Relaxed crystal structures

Ti3ReFe4 (Im-3m), relaxed in LDA:
{"group": "Im-3m", "cell": {"a": 5.787}, "sites": [["Re", "2a", 0, 0, 0], ["Ti", "6b", 0, 0.5, 0.5], ["Fe", "8c", 0.25, 0.25, 0.25]]}

Ti2Re4Fe7 (R-3m), relaxed in LDA:
{"group": "R-3m", "cell": {"a": 4.614, "c": 25.101}, "sites": [["Fe", "3a", 0, 0, 0], ["Fe", "18h", 0.8343, 0.1657, 0.2565], ["Re", "6c", 0, 0, 0.1637], ["Ti", "6c", 0, 0, 0.3476], ["Re", "6c", 0, 0, 0.4511]]}
